KTi2CP (P4mm)

The formula and the starting structure were drawn at random, so another structure may well be more stable.

Method
Structure relaxed by PBEsol in the program VASP. Also run on that structure: r2SCAN (VASP). Relaxed separately: the machine-learned potential PET-OMAD-S.

Computing times, on virtual CPUs of a shared server
Method | k-points | One run
PBEsol (VASP) | 9×9×6 | 2.9 min on 1 CPU
r2SCAN (VASP) | 9×9×6 | 8 min on 1 CPU
PET-OMAD-S | n/a | under 1 s on 1 CPU
One run is the wall time to compute the 5-atom cell from scratch, at fixed geometry with those k-points, plus any analysis of its bands, orbitals and charges, which differs between methods.

The density of states is a broadened average over interpolated bands, and can be 20% or more from the value at the Fermi level itself. The formation energy's elemental references include diamond-cubic C and orthorhombic P.

Structure
The crystal is tetragonal, P4mm (No. 99), with a = 4.030 Å, c = 6.620 Å. Its sites are C 1b (1/2, 1/2, 0.360); P 1a (0, 0, 0.649); K 1b (1/2, 1/2, 0.929); Ti 2c (0, 1/2, 0.440).

Properties
Method | Formation energy (eV/atom) | Volume per atom (Å³) | Density of states at E_F (states/eV per atom)
PBEsol | −0.430 | 21.50 | 0.30
PET-OMAD-S | −0.439 | 21.51 | n/a
r2SCAN | n/a | n/a | 0.15

It has no band gap in PBEsol, and the states at the Fermi level are mainly Ti d.

Stability
At 0 K, PET-OMAD-S finds almost no stiffness against one strain.